Relaxed structures from a DFT study of interstitial K at the 90° Shockley partial in Si (Fd-3m)

They can include metastable forms and reference structures, such as a clean host or a free molecule. Learned potentials proposed many of the starting structures, and made any amorphous part.

The defect in the dipole's cell (KSi576, charge +1), relaxed in r2SCAN:
577
Lattice="18.8602 -18.9094 0.0129 21.0645 18.9094 -0.0214 0 0 15.3992" pbc="T T T"
Si 19.648 -16.149 0.014
Si 21.835 -15.346 0.018
Si 21.742 -12.989 0.013
Si 17.3 -12.198 0.011
Si 23.926 -12.161 0.014
Si 17.263 -9.834 0.01
Si 23.899 -9.819 0.012
Si 19.488 -9.052 0.012
Si 19.514 -6.693 0.014
Si 26.125 -6.699 0.006
Si 8.259 -5.882 0.005
Si 15.07 -5.893 0.005
Si 21.741 -5.906 0.014
Si 28.341 -5.937 0.029
Si 28.38 -3.594 0.027
Si 15.164 -3.528 0.006
Si 21.839 -3.549 0.017
Si 3.685 -2.757 0.018
Si 17.437 -2.755 0.009
Si 24.07 -2.759 0.008
Si 17.736 -0.407 0.021
Si 1.103 0.4 0.031
Si 19.976 0.397 0.009
Si 20.255 2.746 0.012
Si 7.342 2.791 0.002
Si 13.742 2.895 0.021
Si 22.504 3.542 0.01
Si 15.95 3.607 0.011
Si 36.242 3.557 -0.01
Si 16.013 5.942 0.013
Si 22.615 5.9 0.006
Si 18.224 6.709 0.008
Si 24.858 6.68 0.005
Si 24.891 9.047 0.001
Si 11.642 9.066 0
Si 18.249 9.054 0.009
Si 13.844 9.836 0.035
Si 20.456 9.846 0
Si 27.125 9.834 0.007
Si 20.426 12.201 -0.004
Si 27.103 12.208 -0.002
Si 16.021 12.933 -0.011
Si 22.634 12.993 -0.006
Si 22.544 15.352 -0.009
Si 18.109 16.13 -0.014
Si 30.593 -2.852 0.12
Si 3.363 -0.397 0.081
Si 7.634 0.429 0.07
Si 13.819 12.174 0.071
Si 13.345 0.613 0.267
Si 31.199 -0.602 0.457
Si 29.485 0.679 1.234
Si 11.133 0.618 1.258
Si 33.416 -0.619 1.615
Si 11.718 -3.423 1.805
Si 10.577 2.868 1.762
Si 16.332 -16.146 1.93
Si 18.532 -15.343 1.939
Si 18.426 -12.987 1.934
Si 25.027 -12.958 1.924
Si 13.905 -12.245 1.925
Si 20.633 -12.198 1.936
Si 13.895 -9.854 1.922
Si 20.596 -9.842 1.934
Si 27.187 -9.816 1.913
Si 16.134 -9.059 1.936
Si 29.405 -9.087 1.936
Si 9.431 -9.039 1.935
Si 22.805 -9.044 1.938
Si 29.395 -6.764 1.949
Si 16.164 -6.684 1.941
Si 22.829 -6.695 1.937
Si 9.435 -6.635 1.925
Si 18.41 -5.908 1.94
Si 25.046 -5.915 1.932
Si 11.686 -5.822 1.866
Si 25.129 -3.564 1.934
Si 4.837 -3.534 1.946
Si 18.51 -3.544 1.945
Si 33.754 -2.908 1.919
Si 20.759 -2.754 1.937
Si 14.054 -2.701 1.91
Si 27.583 -0.472 1.92
Si 21.043 -0.403 1.931
Si 23.319 0.383 1.887
Si 37.726 0.405 1.905
Si 23.616 2.734 1.923
Si 4.081 2.761 1.932
Si 16.963 2.756 1.94
Si 30.326 2.824 1.858
Si 32.744 3.414 1.877
Si 19.189 3.545 1.938
Si 25.908 3.492 1.914
Si 6.231 3.61 1.905
Si 12.711 3.731 1.925
Si 32.727 5.826 1.899
Si 19.295 5.899 1.932
Si 25.987 5.869 1.919
Si 12.734 6.038 1.935
Si 28.248 6.633 1.939
Si 14.948 6.739 1.938
Si 21.519 6.696 1.929
Si 8.344 6.77 1.865
Si 28.266 9.033 1.931
Si 14.953 9.067 1.948
Si 21.556 9.055 1.927
Si 17.152 9.846 1.932
Si 23.78 9.845 1.924
Si 17.119 12.189 1.929
Si 23.758 12.21 1.922
Si 19.312 12.983 1.921
Si 25.98 13.01 1.923
Si 19.219 15.333 1.909
Si 21.403 16.141 1.913
Si 21.096 18.5 1.921
Si 31.579 -5.973 2.035
Si 27.358 -2.82 1.965
Si 7.06 -2.705 1.954
Si 14.526 -0.373 2.012
Si 4.49 0.416 2
Si 16.742 0.402 1.966
Si 31.555 -3.63 2.086
Si 6.8 -0.339 2.107
Si 11.234 -0.342 3.463
K 31.325 0.593 3.546
Si 34.339 0.313 3.698
Si 9.469 3.685 3.697
Si 15.063 -13.009 3.849
Si 26.088 -9.07 3.845
Si 12.776 -9.032 3.841
Si 12.79 -6.632 3.822
Si 10.658 -2.648 3.753
Si 24.328 -0.412 3.841
Si 36.628 -0.435 3.794
Si 1.112 0.405 3.842
Si 26.571 0.37 3.833
Si 33.99 2.701 3.803
Si 13.683 2.783 3.83
Si 22.518 3.538 3.846
Si 36.218 3.533 3.823
Si 22.626 5.902 3.847
Si 9.45 6.009 3.767
Si 31.612 6.633 3.841
Si 24.873 6.683 3.841
Si 24.91 9.059 3.842
Si 27.148 9.861 3.847
Si 20.416 12.191 3.847
Si 27.147 12.253 3.841
Si 22.622 12.983 3.844
Si 22.524 15.34 3.838
Si 18.12 16.126 3.838
Si 19.652 -16.147 3.864
Si 21.837 -15.342 3.868
Si 21.736 -12.992 3.861
Si 17.289 -12.215 3.856
Si 23.928 -12.195 3.859
Si 10.547 -9.87 3.854
Si 23.888 -9.852 3.859
Si 17.26 -9.85 3.856
Si 19.486 -9.063 3.859
Si 19.516 -6.703 3.859
Si 26.087 -6.743 3.861
Si 28.302 -6.034 3.875
Si 15.051 -5.871 3.864
Si 21.741 -5.909 3.861
Si 8.323 -5.804 3.859
Si 28.302 -3.723 3.906
Si 21.839 -3.552 3.856
Si 34.821 -3.612 3.88
Si 15.122 -3.494 3.871
Si 8.312 -3.389 3.852
Si 3.659 -2.766 3.861
Si 24.068 -2.766 3.857
Si 17.414 -2.744 3.87
Si 3.343 -0.406 3.866
Si 17.713 -0.395 3.927
Si 13.429 0.426 3.903
Si 19.983 0.394 3.88
Si 20.267 2.745 3.858
Si 26.984 2.702 3.878
Si 7.297 2.893 3.857
Si 29.318 3.397 3.944
Si 15.899 3.555 3.86
Si 29.366 5.811 3.892
Si 15.991 5.907 3.862
Si 18.206 6.687 3.855
Si 11.642 6.774 3.856
Si 18.237 9.037 3.852
Si 11.637 9.094 3.865
Si 13.853 9.821 3.876
Si 20.445 9.835 3.851
Si 13.838 12.146 3.909
Si 16.02 12.954 3.863
Si 30.438 -2.861 4.075
Si 7.711 0.604 4.122
Si 9.911 0.609 5.125
Si 29.792 -1.106 5.539
Si 10.446 2.853 5.629
Si 11.708 -3.436 5.738
Si 27.533 -0.653 5.703
Si 37.724 0.396 5.717
Si 8.357 6.746 5.717
Si 21.124 18.508 5.743
Si 16.302 -16.158 5.78
Si 18.51 -15.358 5.786
Si 18.412 -13.001 5.786
Si 25.024 -12.945 5.797
Si 13.94 -12.211 5.777
Si 20.62 -12.214 5.787
Si 20.579 -9.861 5.787
Si 13.912 -9.833 5.765
Si 27.191 -9.831 5.765
Si 9.428 -9.05 5.781
Si 16.148 -9.051 5.779
Si 22.785 -9.075 5.784
Si 29.397 -9.07 5.802
Si 16.176 -6.683 5.778
Si 22.794 -6.734 5.79
Si 29.394 -6.75 5.817
Si 9.433 -6.648 5.78
Si 25.001 -5.978 5.789
Si 18.42 -5.908 5.783
Si 11.679 -5.833 5.76
Si 25.02 -3.654 5.797
Si 4.822 -3.552 5.775
Si 18.524 -3.549 5.782
Si 27.212 -2.949 5.819
Si 20.774 -2.755 5.785
Si 33.707 -2.82 5.795
Si 7.03 -2.709 5.767
Si 14.013 -2.696 5.819
Si 33.428 -0.461 5.757
Si 21.058 -0.406 5.791
Si 4.328 0.409 5.815
Si 16.582 0.407 5.85
Si 23.298 0.399 5.775
Si 16.95 2.749 5.787
Si 23.592 2.748 5.781
Si 4.084 2.772 5.779
Si 19.185 3.538 5.779
Si 25.865 3.526 5.783
Si 32.862 3.498 5.779
Si 6.239 3.63 5.8
Si 12.658 3.586 5.756
Si 12.702 5.93 5.765
Si 19.293 5.896 5.778
Si 25.969 5.891 5.776
Si 32.783 5.876 5.763
Si 14.913 6.699 5.786
Si 21.521 6.686 5.773
Si 28.228 6.655 5.79
Si 14.934 9.04 5.8
Si 21.555 9.046 5.772
Si 28.259 9.044 5.773
Si 17.143 9.814 5.777
Si 23.78 9.832 5.768
Si 17.123 12.155 5.774
Si 23.753 12.197 5.764
Si 19.309 12.98 5.771
Si 25.973 12.994 5.764
Si 19.225 15.335 5.768
Si 21.41 16.143 5.764
Si 31.608 -6.038 5.862
Si 31.587 -3.721 5.907
Si 6.534 -0.374 5.879
Si 14.26 -0.335 5.949
Si 30.624 2.681 5.922
Si 31.273 0.399 6.465
Si 9.816 -0.373 7.308
Si 10.408 -2.681 7.595
Si 34.541 0.361 7.626
Si 9.465 3.675 7.589
Si 9.441 5.997 7.644
Si 19.647 -16.15 7.712
Si 21.834 -15.348 7.715
Si 15.073 -12.999 7.708
Si 21.74 -12.992 7.712
Si 17.294 -12.204 7.712
Si 23.924 -12.164 7.713
Si 10.547 -9.868 7.708
Si 17.259 -9.839 7.711
Si 23.896 -9.824 7.712
Si 12.783 -9.054 7.692
Si 19.484 -9.057 7.712
Si 26.104 -9.045 7.692
Si 12.812 -6.668 7.671
Si 19.509 -6.697 7.715
Si 26.12 -6.707 7.711
Si 8.259 -5.883 7.703
Si 15.067 -5.898 7.704
Si 21.734 -5.91 7.716
Si 28.336 -5.947 7.741
Si 21.826 -3.551 7.723
Si 34.818 -3.649 7.694
Si 8.186 -3.51 7.694
Si 15.163 -3.531 7.705
Si 3.685 -2.755 7.713
Si 17.436 -2.757 7.708
Si 24.054 -2.765 7.722
Si 17.734 -0.407 7.715
Si 24.372 -0.416 7.685
Si 36.75 -0.421 7.667
Si 26.655 0.338 7.651
Si 1.107 0.399 7.724
Si 19.974 0.396 7.699
Si 20.254 2.745 7.708
Si 26.99 2.692 7.682
Si 34.023 2.696 7.709
Si 7.342 2.79 7.7
Si 13.741 2.895 7.718
Si 22.504 3.542 7.707
Si 36.231 3.546 7.699
Si 15.95 3.606 7.707
Si 29.353 5.834 7.71
Si 16.013 5.941 7.71
Si 22.614 5.9 7.703
Si 31.606 6.637 7.689
Si 11.646 6.738 7.687
Si 18.224 6.709 7.703
Si 24.858 6.677 7.704
Si 24.891 9.044 7.699
Si 11.642 9.059 7.698
Si 18.248 9.054 7.704
Si 13.85 9.814 7.735
Si 20.456 9.845 7.696
Si 27.127 9.827 7.701
Si 20.427 12.2 7.695
Si 27.103 12.204 7.692
Si 16.025 12.927 7.694
Si 22.634 12.993 7.69
Si 22.544 15.351 7.689
Si 18.113 16.124 7.69
Si 28.371 -3.605 7.754
Si 30.576 -2.801 7.822
Si 3.366 -0.396 7.775
Si 7.633 0.428 7.768
Si 29.299 3.437 7.754
Si 13.833 12.143 7.776
Si 13.345 0.613 7.964
Si 31.226 -0.62 8.571
Si 11.133 0.617 8.956
Si 33.438 -0.62 9.434
Si 11.718 -3.423 9.504
Si 10.577 2.868 9.462
Si 16.339 -16.147 9.632
Si 18.536 -15.342 9.638
Si 18.428 -12.987 9.634
Si 25.025 -12.961 9.624
Si 13.898 -12.256 9.63
Si 20.634 -12.198 9.635
Si 13.891 -9.863 9.624
Si 20.596 -9.843 9.634
Si 27.186 -9.823 9.613
Si 16.131 -9.064 9.637
Si 29.405 -9.103 9.635
Si 9.429 -9.039 9.632
Si 22.804 -9.045 9.638
Si 29.4 -6.785 9.648
Si 16.161 -6.688 9.641
Si 22.827 -6.697 9.638
Si 9.434 -6.634 9.623
Si 18.406 -5.91 9.641
Si 25.042 -5.917 9.635
Si 11.686 -5.822 9.565
Si 25.125 -3.566 9.64
Si 4.836 -3.531 9.641
Si 18.503 -3.546 9.647
Si 33.756 -2.926 9.64
Si 20.749 -2.755 9.643
Si 14.053 -2.701 9.608
Si 21.012 -0.402 9.634
Si 27.588 -0.446 9.63
Si 23.271 0.393 9.601
Si 37.752 0.406 9.602
Si 23.602 2.74 9.627
Si 4.08 2.76 9.631
Si 16.96 2.757 9.638
Si 32.733 3.38 9.619
Si 19.186 3.546 9.633
Si 25.895 3.498 9.629
Si 6.23 3.607 9.604
Si 12.711 3.729 9.624
Si 32.722 5.798 9.611
Si 19.293 5.9 9.629
Si 25.979 5.873 9.623
Si 12.735 6.035 9.635
Si 28.241 6.639 9.646
Si 14.951 6.733 9.639
Si 21.516 6.697 9.625
Si 8.343 6.765 9.566
Si 28.263 9.037 9.627
Si 21.553 9.056 9.624
Si 17.156 9.839 9.631
Si 23.777 9.847 9.62
Si 17.126 12.18 9.629
Si 23.756 12.211 9.619
Si 19.316 12.981 9.622
Si 25.977 13.014 9.615
Si 19.224 15.331 9.613
Si 21.407 16.14 9.611
Si 21.112 18.5 9.616
Si 31.588 -6.007 9.725
Si 27.343 -2.802 9.678
Si 7.06 -2.705 9.652
Si 14.525 -0.372 9.709
Si 4.49 0.415 9.698
Si 16.741 0.403 9.662
Si 30.377 2.649 9.724
Si 14.957 9.058 9.652
Si 31.561 -3.679 9.774
Si 6.8 -0.338 9.805
Si 29.772 0.353 10.072
Si 11.234 -0.341 11.162
Si 34.373 0.359 11.378
Si 9.469 3.683 11.397
Si 15.075 -13.004 11.549
Si 26.088 -9.073 11.544
Si 12.776 -9.028 11.54
Si 12.79 -6.629 11.521
Si 8.312 -3.386 11.55
Si 10.659 -2.647 11.452
Si 24.283 -0.408 11.542
Si 36.645 -0.417 11.482
Si 1.12 0.405 11.542
Si 26.506 0.365 11.523
Si 34.011 2.712 11.51
Si 13.684 2.783 11.531
Si 22.504 3.545 11.546
Si 36.229 3.542 11.524
Si 22.619 5.908 11.547
Si 9.451 6.007 11.468
Si 31.607 6.643 11.539
Si 24.863 6.691 11.54
Si 24.905 9.067 11.541
Si 27.139 9.883 11.534
Si 20.418 12.19 11.548
Si 27.143 12.268 11.534
Si 22.623 12.983 11.544
Si 22.525 15.339 11.538
Si 18.123 16.137 11.535
Si 19.656 -16.146 11.563
Si 21.84 -15.341 11.567
Si 21.737 -12.992 11.561
Si 17.297 -12.209 11.556
Si 23.929 -12.195 11.558
Si 10.547 -9.864 11.552
Si 23.889 -9.853 11.559
Si 17.264 -9.845 11.556
Si 19.489 -9.06 11.558
Si 19.517 -6.701 11.559
Si 26.088 -6.746 11.559
Si 28.303 -6.044 11.565
Si 15.05 -5.869 11.563
Si 21.741 -5.907 11.562
Si 8.322 -5.799 11.556
Si 28.323 -3.738 11.581
Si 21.837 -3.553 11.56
Si 34.835 -3.635 11.58
Si 15.119 -3.493 11.572
Si 3.66 -2.767 11.56
Si 24.063 -2.762 11.559
Si 17.409 -2.743 11.572
Si 3.348 -0.406 11.567
Si 17.701 -0.393 11.628
Si 13.43 0.426 11.603
Si 19.964 0.399 11.584
Si 20.256 2.749 11.558
Si 26.976 2.698 11.581
Si 7.296 2.892 11.556
Si 15.9 3.554 11.562
Si 29.351 5.841 11.598
Si 15.991 5.906 11.566
Si 18.207 6.685 11.555
Si 11.643 6.77 11.557
Si 18.239 9.034 11.553
Si 11.64 9.088 11.566
Si 13.857 9.814 11.579
Si 20.446 9.834 11.552
Si 13.845 12.137 11.609
Si 16.029 12.938 11.565
Si 30.457 -2.871 11.717
Si 29.313 3.442 11.658
Si 7.709 0.603 11.822
Si 29.888 -0.626 12.241
Si 9.911 0.608 12.825
Si 27.686 -0.61 13.279
Si 10.446 2.852 13.33
Si 11.707 -3.432 13.437
Si 33.491 -0.435 13.352
Si 37.74 0.401 13.408
Si 8.358 6.748 13.417
Si 21.133 18.509 13.445
Si 16.316 -16.152 13.475
Si 18.521 -15.353 13.486
Si 18.419 -12.995 13.485
Si 25.025 -12.944 13.497
Si 13.95 -12.196 13.471
Si 20.627 -12.206 13.487
Si 20.588 -9.851 13.486
Si 13.918 -9.822 13.463
Si 27.194 -9.829 13.464
Si 22.795 -9.061 13.483
Si 29.4 -9.068 13.5
Si 9.427 -9.037 13.476
Si 16.153 -9.044 13.478
Si 16.178 -6.678 13.477
Si 22.812 -6.716 13.487
Si 29.399 -6.747 13.508
Si 9.433 -6.639 13.478
Si 31.606 -6.009 13.542
Si 18.422 -5.905 13.483
Si 25.022 -5.946 13.482
Si 11.68 -5.828 13.459
Si 4.822 -3.55 13.477
Si 25.076 -3.611 13.487
Si 18.524 -3.547 13.483
Si 27.284 -2.896 13.48
Si 20.772 -2.753 13.486
Si 33.714 -2.804 13.469
Si 7.03 -2.708 13.468
Si 14.013 -2.694 13.52
Si 21.041 -0.403 13.493
Si 4.326 0.408 13.519
Si 23.272 0.405 13.474
Si 16.949 2.749 13.49
Si 30.65 2.7 13.54
Si 4.083 2.772 13.481
Si 23.579 2.753 13.477
Si 19.183 3.539 13.483
Si 25.848 3.533 13.472
Si 32.871 3.53 13.455
Si 6.239 3.63 13.5
Si 12.658 3.585 13.458
Si 12.703 5.93 13.468
Si 19.292 5.897 13.481
Si 25.962 5.902 13.472
Si 32.794 5.9 13.455
Si 14.913 6.7 13.49
Si 21.519 6.688 13.476
Si 28.202 6.719 13.462
Si 14.933 9.042 13.507
Si 21.555 9.047 13.474
Si 28.245 9.088 13.461
Si 17.146 9.808 13.48
Si 23.779 9.835 13.47
Si 17.126 12.147 13.477
Si 23.753 12.199 13.466
Si 19.31 12.982 13.472
Si 25.972 12.996 13.465
Si 19.225 15.338 13.465
Si 21.412 16.144 13.465
Si 31.586 -3.689 13.577
Si 6.533 -0.374 13.581
Si 16.58 0.408 13.555
Si 14.259 -0.333 13.652
Si 31.325 0.396 13.727
Si 9.816 -0.372 15.009
Si 10.408 -2.68 15.295
Si 24.402 -0.417 15.341
Si 26.723 0.326 15.277
Si 34.549 0.388 15.256
Si 29.272 3.549 15.313
Si 9.466 3.677 15.289
Si 9.442 6 15.344
Si 15.079 -12.989 15.402
Si 10.553 -9.848 15.403
Si 12.788 -9.043 15.389
Si 26.107 -9.039 15.39
Si 12.815 -6.66 15.37
Si 34.813 -3.643 15.373
Si 8.186 -3.509 15.396
Si 36.75 -0.414 15.353
Si 27 2.7 15.354
Si 34.032 2.72 15.376
Si 29.344 5.921 15.355
Si 11.646 6.743 15.388
Si 31.613 6.666 15.373
